Relaxed structures: P43212 SiO2(101) on Fm-3m NaI(110)

1 cell of SiO2(101) on 3 of NaI(110), with [010] along [1-1-2]; the film is strained by +4.0% and −3.2% in the plane and −0.7% along its normal. The learned potential PET-MAD placed the film on the substrate, for up to three pairs of terminations. DFT then relaxed up to 6 Å on each side of the interface, with the rest of the substrate held and the rest of the film rigid, and the same atoms of each slab alone.

The interface (24 I, 24 Na, 96 O and 48 Si atoms), relaxed in r2SCAN+rVV10:
192
Lattice="4.512 6.3809 0 -9.0239 6.3809 0 0 0 53.76" pbc="T T F"
I -6.766 6.383 7.076
I -2.254 6.383 7.076
I 2.258 6.383 7.076
Na -2.259 3.196 7.336
Na 2.253 3.196 7.336
Na -2.259 9.577 7.336
Na -9.019 6.384 9.267
Na -4.507 6.384 9.267
Na 0.005 6.384 9.267
I -4.513 3.192 9.398
I -0.001 3.192 9.398
I -4.513 9.573 9.398
Na -2.256 3.19 11.619
Na 2.256 3.19 11.619
I -6.768 6.381 11.619
I -2.256 6.381 11.619
I 2.256 6.381 11.619
Na -2.256 9.571 11.619
Na 0 0 13.875
I -4.512 3.19 13.875
I 0 3.19 13.875
Na -4.512 6.381 13.875
Na 0 6.381 13.875
I -4.512 9.571 13.875
Na -2.256 3.19 16.131
Na 2.256 3.19 16.131
I -6.768 6.381 16.131
I -2.256 6.381 16.131
I 2.256 6.381 16.131
Na -2.256 9.571 16.131
I -0.01 9.567 18.25
I -0.05 3.163 18.432
Na -4.475 6.389 18.42
Na 0.059 6.368 18.397
Na 4.504 6.383 18.459
I -4.506 9.6 18.462
Na 2.202 3.167 20.549
Na -2.525 3.298 20.53
I -2.142 6.395 20.478
Na -2.087 9.517 20.569
I -6.747 6.426 20.651
I 2.27 6.301 20.899
I -0.31 3.271 22.804
I -4.542 3.469 22.774
Na -8.834 6.416 22.838
I -3.407 7.641 23.724
Na 0.066 6.99 23.788
Na -5.837 5.418 24.667
O -7.814 6.287 24.77
O 1.589 4.156 25.141
Si 0.142 3.452 25.255
O -4.993 9.818 25.573
O 0.432 7.436 25.805
O -0.001 1.998 25.879
O -0.904 4.444 25.924
Si -3.943 8.656 25.894
O 3.398 5.945 25.998
Si -8.696 6.757 25.979
Si 2.87 4.434 26.107
O -2.643 9.322 26.563
O -4.691 7.466 26.713
O -5.362 4.873 26.981
O -2.834 5.717 26.982
Si -1.416 5.027 27.365
Si 0.358 7.477 27.352
Si -4.325 6.056 27.454
O -8.04 6.602 27.466
O 2.385 3.979 27.565
Si -1.553 9.897 27.637
O -0.389 6.108 27.964
O -0.484 8.773 27.975
O 1.784 7.659 28.16
O -1.724 3.808 28.378
Si -1.886 2.325 29.042
O -4.424 6.29 29.025
Si -8.097 7.254 28.952
O -2.297 10.32 28.992
Si -6.409 9.812 29.068
O -0.395 1.737 29.222
O -6.822 8.247 29.16
O -4.852 10.029 29.439
O 1.671 4.323 29.998
O -8.087 5.999 29.982
Si -3.502 10.76 29.962
O -2.54 2.502 30.513
Si -3.911 6.157 30.537
O -2.436 6.809 30.694
O -4.028 4.598 30.95
O -0.043 5.958 31.111
Si 1.126 4.903 31.386
O -0.49 8.531 31.408
Si -3.689 3.104 31.456
O -4.915 6.994 31.46
O -3.22 10.261 31.46
Si -1.116 7.045 31.592
O 2.346 5.687 32.114
O 0.5 3.68 32.242
O -6.805 8.184 32.666
O -0.359 1.177 32.768
Si -5.333 7.582 32.888
O -3.092 3.179 32.952
Si -3.572 10.165 33.026
Si 0.754 2.318 33.074
O -1.508 6.797 33.137
Si 3.421 6.176 33.215
O -4.286 8.741 33.343
O -4.531 11.384 33.443
O -2.194 10.364 33.847
O -5.423 6.394 33.98
Si -3.002 3.604 34.507
O 0.728 2.706 34.635
Si -1.359 6.242 34.642
O 2.713 6.361 34.639
O -1.814 4.686 34.718
Si -5.771 4.99 34.71
O -4.391 4.233 34.995
O 0.162 6.441 35.133
O -2.781 2.271 35.392
Si 1.597 7.049 35.557
O -2.307 7.139 35.573
O -6.451 5.268 36.133
Si 1.202 2.542 36.157
O -6.348 9.575 36.314
O -7.939 7.364 36.57
O -3.955 8.723 36.731
Si -2.786 7.669 37.005
O -4.401 11.297 37.028
O 0.198 3.379 37.08
Si -7.6 5.87 37.076
O 1.892 6.646 37.08
Si -5.028 9.811 37.212
O -1.566 8.453 37.734
O -3.411 6.446 37.862
O -1.693 4.569 38.285
O -4.27 3.942 38.388
Si -0.22 3.967 38.508
O -7.004 5.944 38.572
Si 1.541 6.55 38.646
Si -3.158 5.084 38.694
Si -0.491 8.942 38.835
O -5.419 9.563 38.757
O 0.826 5.126 38.963
O 0.581 7.769 39.063
O 2.919 6.748 39.467
O -0.31 2.779 39.599
Si -6.913 6.369 40.127
Si -0.658 1.375 40.33
O -3.183 5.472 40.255
O -5.725 7.452 40.338
Si -5.27 9.008 40.262
O -1.199 9.127 40.259
O -8.303 6.999 40.615
O -3.75 9.207 40.752
O -6.693 5.037 41.012
Si -2.314 9.815 41.177
O -6.218 9.905 41.193
O -1.426 1.774 41.691
Si -2.837 5.438 41.822
O 1.017 5.264 41.937
O -1.419 6.139 42.138
O -2.914 3.904 42.384
Si 2.05 4.13 42.459
O 0.59 7.845 42.511
Si -2.568 2.338 42.648
O -3.959 6.266 42.621
Si 0.079 6.307 42.725
O -2.083 9.486 42.747
O 1.237 3.013 43.273
O 3.189 4.914 43.307
O -8.535 6.853 43.642
O -6.013 7.59 43.554
Si -4.585 7.011 43.9
O -2.021 2.232 44.191
Si -7.492 8.045 44.194
Si -2.73 9.471 44.221
Si -4.686 11.915 44.228
O 0.207 5.968 44.298
O -3.569 8.13 44.481
O -3.582 10.783 44.562
O -4.804 5.78 45.01
O -1.375 9.634 45.184
Si -4.69 4.257 45.305
Si -1.899 2.97 45.633
O 3.55 5.822 45.665
O -7.564 8.2 45.73
O -0.763 4.032 45.83
Si -0.47 5.676 45.784
O -3.375 3.685 45.898
O -1.641 6.565 46.207
Si 2.316 6.576 46.252
O -1.955 1.7 46.686
O 1.003 5.857 46.681

The strained slab of P43212 SiO2(101) alone (96 O and 48 Si atoms), relaxed in r2SCAN+rVV10:
144
Lattice="4.512 6.3809 0 -9.0239 6.3809 0 0 0 35.84" pbc="T T F"
O 1.923 4.243 7.112
O -7.273 5.973 7.207
O -4.693 9.869 7.833
O 0.674 1.984 8.08
Si 3.18 4.622 8.056
O 0.258 7.57 8.086
Si 0.923 3.523 8.172
O 3.732 6.077 8.181
Si -8.206 6.689 8.175
Si -3.758 8.782 8.434
O -0.361 4.365 8.494
O -4.413 7.382 8.662
O -2.333 9.184 8.857
O -5.046 4.777 9.127
O -2.52 5.748 9.145
O 2.289 3.943 9.439
Si -4.06 5.982 9.504
Si 0.492 7.594 9.6
Si -1.123 5.14 9.708
O -7.878 6.546 9.787
Si -1.27 9.936 9.889
O 2.042 7.79 10.181
O -0.152 6.231 10.362
O -0.261 8.85 10.446
O -1.561 3.978 10.744
O -4.317 6.366 11.046
Si -6.359 9.925 11.081
O -2.196 10.468 11.1
Si -1.732 2.422 11.18
Si -7.957 7.327 11.172
O -6.666 8.356 11.247
O -4.792 10.297 11.289
O -0.224 1.865 11.423
O 1.706 4.401 12.012
Si -3.42 10.89 12.04
O -7.955 6.118 12.268
O -2.536 2.506 12.565
Si -3.907 6.161 12.589
O -2.433 6.812 12.747
O -4.024 4.601 13.003
O -0.04 5.961 13.164
Si 1.13 4.907 13.438
Si -3.685 3.108 13.508
O -4.911 6.997 13.512
O -0.486 8.535 13.46
O -3.217 10.265 13.512
Si -1.112 7.049 13.644
O 2.349 5.69 14.166
O 0.504 3.683 14.295
O -6.802 8.187 14.718
O -0.355 1.18 14.82
Si -5.329 7.586 14.941
O -3.088 3.182 15.004
Si 0.757 2.322 15.127
Si -3.568 10.169 15.079
O -1.504 6.8 15.19
Si 3.424 6.18 15.267
O -4.282 8.744 15.395
O -4.527 11.388 15.496
O -2.19 10.367 15.899
O -5.419 6.398 16.032
Si -2.998 3.607 16.559
O 0.732 2.71 16.687
Si -1.355 6.246 16.694
O 2.716 6.364 16.692
O -1.81 4.689 16.77
Si -5.767 4.993 16.762
O -4.388 4.236 17.047
O 0.165 6.445 17.185
O -2.778 2.275 17.444
O -2.303 7.142 17.625
Si 1.601 7.053 17.61
Si 1.205 2.546 18.209
O -6.447 5.271 18.185
O -6.344 9.578 18.367
O -7.935 7.367 18.623
O -3.951 8.727 18.784
O 0.201 3.382 19.132
Si -7.596 5.873 19.128
O 1.896 6.65 19.132
Si -2.782 7.673 19.058
O -4.398 11.3 19.08
Si -5.024 9.815 19.264
O -1.562 8.456 19.786
O -3.407 6.449 19.915
O -1.689 4.572 20.338
O -4.266 3.946 20.44
Si -0.216 3.971 20.56
O -7 5.948 20.624
Si -3.154 5.088 20.747
Si 1.545 6.554 20.699
O -5.415 9.566 20.81
Si -0.487 8.945 20.887
O 0.83 5.129 21.015
O 0.585 7.773 21.116
O 2.923 6.752 21.519
O -0.306 2.783 21.652
Si -6.909 6.373 22.179
O -3.18 5.476 22.307
Si -5.266 9.012 22.314
O -1.195 9.13 22.311
Si -0.654 1.378 22.382
O -5.721 7.455 22.39
O -8.299 7.002 22.667
O -3.746 9.21 22.805
O -6.689 5.04 23.064
Si -2.31 9.818 23.23
O -6.215 9.908 23.245
O -1.422 1.778 23.744
Si -2.833 5.442 23.874
O 1.02 5.267 23.989
O -1.416 6.143 24.191
O -2.91 3.908 24.437
Si 2.054 4.133 24.511
O 0.593 7.848 24.563
Si -2.564 2.341 24.7
O -3.955 6.269 24.674
Si 0.083 6.311 24.777
O -2.079 9.49 24.8
O 1.24 3.016 25.326
O 3.193 4.917 25.36
O -6.009 7.594 25.606
O -8.532 6.857 25.694
Si -4.581 7.015 25.953
O -2.017 2.235 26.244
Si -7.488 8.048 26.247
Si -2.726 9.474 26.274
Si -4.683 11.918 26.281
O 0.211 5.971 26.351
O -3.565 8.134 26.534
O -3.578 10.787 26.614
O -4.801 5.783 27.063
O -1.371 9.637 27.237
Si -4.686 4.26 27.358
Si -1.896 2.973 27.686
O 3.554 5.825 27.717
Si -0.466 5.679 27.837
O -7.56 8.203 27.783
O -0.76 4.035 27.882
O -3.371 3.689 27.951
O -1.637 6.568 28.26
Si 2.32 6.58 28.305
O -1.951 1.703 28.738
O 1.007 5.86 28.733
